Relaxed crystal structures

ZnAl2Ge3Te3 (C2/m), relaxed in r2SCAN:
{"group": "C2/m", "cell": {"a": 7.115, "b": 12.329, "c": 11.959, "beta": 101.77}, "sites": [["Zn", "4i", 0.7417, 0, 0.2438], ["Al", "8j", 0.7476, 0.3339, 0.2454], ["Ge", "4i", 0.6762, 0, 0.0285], ["Ge", "8j", 0.6777, 0.3331, 0.0328], ["Te", "4i", 0.1112, 0, 0.3402], ["Te", "8j", 0.1129, 0.3326, 0.3416]]}

ZnGe2Te (P-3m1), relaxed in r2SCAN:
{"group": "P-3m1", "cell": {"a": 4.086, "c": 14.451}, "sites": [["Ge", "2c", 0, 0, 0.0869], ["Ge", "2d", "1/3", "2/3", 0.1404], ["Zn", "2d", "1/3", "2/3", 0.3115], ["Te", "2d", "2/3", "1/3", 0.3841]]}

ScGe2Te2 (R-3m), relaxed in PBEsol:
{"group": "R-3m", "cell": {"a": 4.107, "c": 56.436}, "sites": [["Ge", "6c", 0, 0, 0.0218], ["Ge", "6c", 0, 0, 0.7019], ["Te", "6c", 0, 0, 0.7481], ["Sc", "6c", 0, 0, 0.445], ["Te", "6c", 0, 0, 0.139]]}

ScGe6Te2 (R-3m), relaxed in r2SCAN:
{"group": "R-3m", "cell": {"a": 4.083, "c": 97.241}, "sites": [["Ge", "6c", 0, 0, 0.0127], ["Ge", "6c", 0, 0, 0.3541], ["Ge", "6c", 0, 0, 0.3795], ["Ge", "6c", 0, 0, 0.721], ["Ge", "6c", 0, 0, 0.7463], ["Ge", "6c", 0, 0, 0.0876], ["Te", "6c", 0, 0, 0.1143], ["Sc", "6c", 0, 0, 0.4658], ["Te", "6c", 0, 0, 0.8153]]}

YGe6Te2 (R-3m), relaxed in r2SCAN:
{"group": "R-3m", "cell": {"a": 4.143, "c": 98.743}, "sites": [["Ge", "6c", 0, 0, 0.0125], ["Ge", "6c", 0, 0, 0.3536], ["Ge", "6c", 0, 0, 0.3786], ["Ge", "6c", 0, 0, 0.7197], ["Ge", "6c", 0, 0, 0.7447], ["Ge", "6c", 0, 0, 0.0855], ["Te", "6c", 0, 0, 0.1118], ["Y", "6c", 0, 0, 0.4649], ["Te", "6c", 0, 0, 0.8157]]}

LuGe7Te2 (P-3m1), relaxed in r2SCAN:
{"group": "P-3m1", "cell": {"a": 4.106, "c": 36.068}, "sites": [["Ge", "2d", "1/3", "2/3", 0.0109], ["Ge", "2d", "1/3", "2/3", 0.0792], ["Ge", "2c", 0, 0, 0.101], ["Ge", "2c", 0, 0, 0.1694], ["Ge", "2d", "2/3", "1/3", 0.1912], ["Ge", "2d", "2/3", "1/3", 0.2596], ["Ge", "2d", "1/3", "2/3", 0.2807], ["Te", "2d", "1/3", "2/3", 0.3528], ["Lu", "2c", 0, 0, 0.4049], ["Te", "2d", "2/3", "1/3", 0.4511]]}

ScGe4Te2 (P-3m1), relaxed in r2SCAN:
{"group": "P-3m1", "cell": {"a": 4.107, "c": 25.82}, "sites": [["Ge", "2c", 0, 0, 0.0477], ["Ge", "2d", "1/3", "2/3", 0.0783], ["Ge", "2d", "1/3", "2/3", 0.1738], ["Ge", "2d", "2/3", "1/3", 0.2033], ["Te", "2d", "2/3", "1/3", 0.3039], ["Sc", "2c", 0, 0, 0.372], ["Te", "2d", "1/3", "2/3", 0.4321]]}

ScGe4Te2 (R-3m), relaxed in r2SCAN:
{"group": "R-3m", "cell": {"a": 4.136, "c": 38.139}, "sites": [["Ge", "6c", 0, 0, 0.0326], ["Ge", "6c", 0, 0, 0.7191], ["Te", "6c", 0, 0, 0.7903], ["Sc", "3b", 0, 0, 0.5]]}

ScGe4Te2 (R-3m), relaxed in r2SCAN:
{"group": "R-3m", "cell": {"a": 4.106, "c": 77.486}, "sites": [["Ge", "6c", 0, 0, 0.0159], ["Ge", "6c", 0, 0, 0.3594], ["Ge", "6c", 0, 0, 0.3912], ["Ge", "6c", 0, 0, 0.7343], ["Te", "6c", 0, 0, 0.7679], ["Sc", "6c", 0, 0, 0.4573], ["Te", "6c", 0, 0, 0.144]]}
